Relaxed structures from a DFT study of gaseous Ge(NMe2)4; name: tetrakis(dimethylamino)germane

They can include metastable forms and fragments. An ion may have rearranged or come apart. Learned potentials proposed many of the starting structures.

The neutral form of Ge(NMe2)4 (8 C, 1 Ge, 24 H and 4 N atoms, singlet), relaxed in ωB97X-D3(BJ):
37
pbc="F F F"
Ge 0 0 0
C 0.228 2.281 1.632
N 0.801 0.982 1.324
C 2.253 0.993 1.363
H 0.61 3.084 0.968
H 0.466 2.572 2.672
H -0.866 2.253 1.528
H 2.654 0.015 1.062
H 2.611 1.209 2.387
H 2.692 1.759 0.692
C 0.488 -2.567 -1.045
N 0.823 -1.637 0.019
C 0.971 -2.295 1.306
H 0.319 -2.028 -1.989
H -0.427 -3.155 -0.824
H 1.312 -3.287 -1.204
H 1.824 -2.999 1.284
H 1.158 -1.556 2.098
H 0.071 -2.877 1.592
C -0.539 1.852 -2.05
N 0.172 0.631 -1.712
C 1.491 0.57 -2.318
H -0.74 1.894 -3.136
H -1.503 1.895 -1.523
H 0.033 2.765 -1.783
H 1.409 0.539 -3.42
H 2.024 -0.334 -1.989
H 2.12 1.447 -2.058
C -2.203 -0.279 1.73
N -1.795 0.024 0.369
C -2.689 -0.555 -0.619
H -1.47 0.117 2.449
H -2.301 -1.369 1.914
H -3.183 0.182 1.952
H -2.315 -0.363 -1.635
H -3.698 -0.111 -0.535
H -2.801 -1.653 -0.502

The cation of Ge(NMe2)4 (8 C, 1 Ge, 24 H and 4 N atoms, charge +1, doublet), relaxed in ωB97X-D3(BJ):
37
pbc="F F F"
Ge 0.204 0.075 -0.051
C 0.21 2.349 1.57
N 0.807 1.033 1.352
C 2.244 1.004 1.625
H 0.676 3.137 0.95
H 0.325 2.639 2.628
H -0.868 2.333 1.345
H 2.664 0.014 1.397
H 2.423 1.21 2.693
H 2.799 1.757 1.035
C 0.436 -2.572 -1.046
N 0.697 -1.65 0.05
C 0.929 -2.291 1.336
H 0.201 -2.024 -1.968
H -0.411 -3.244 -0.813
H 1.321 -3.203 -1.234
H 1.844 -2.905 1.298
H 1.049 -1.541 2.129
H 0.089 -2.957 1.61
C -0.526 1.93 -2.006
N 0.165 0.668 -1.754
C 1.38 0.512 -2.554
H -0.849 1.973 -3.06
H -1.428 2.016 -1.38
H 0.11 2.812 -1.81
H 1.118 0.468 -3.624
H 1.899 -0.423 -2.295
H 2.088 1.349 -2.41
C -2.102 -0.334 1.735
N -1.688 -0.144 0.366
C -2.598 -0.611 -0.653
H -1.329 0.034 2.42
H -2.294 -1.406 1.924
H -3.052 0.203 1.905
H -2.175 -0.435 -1.649
H -3.563 -0.085 -0.547
H -2.795 -1.69 -0.514
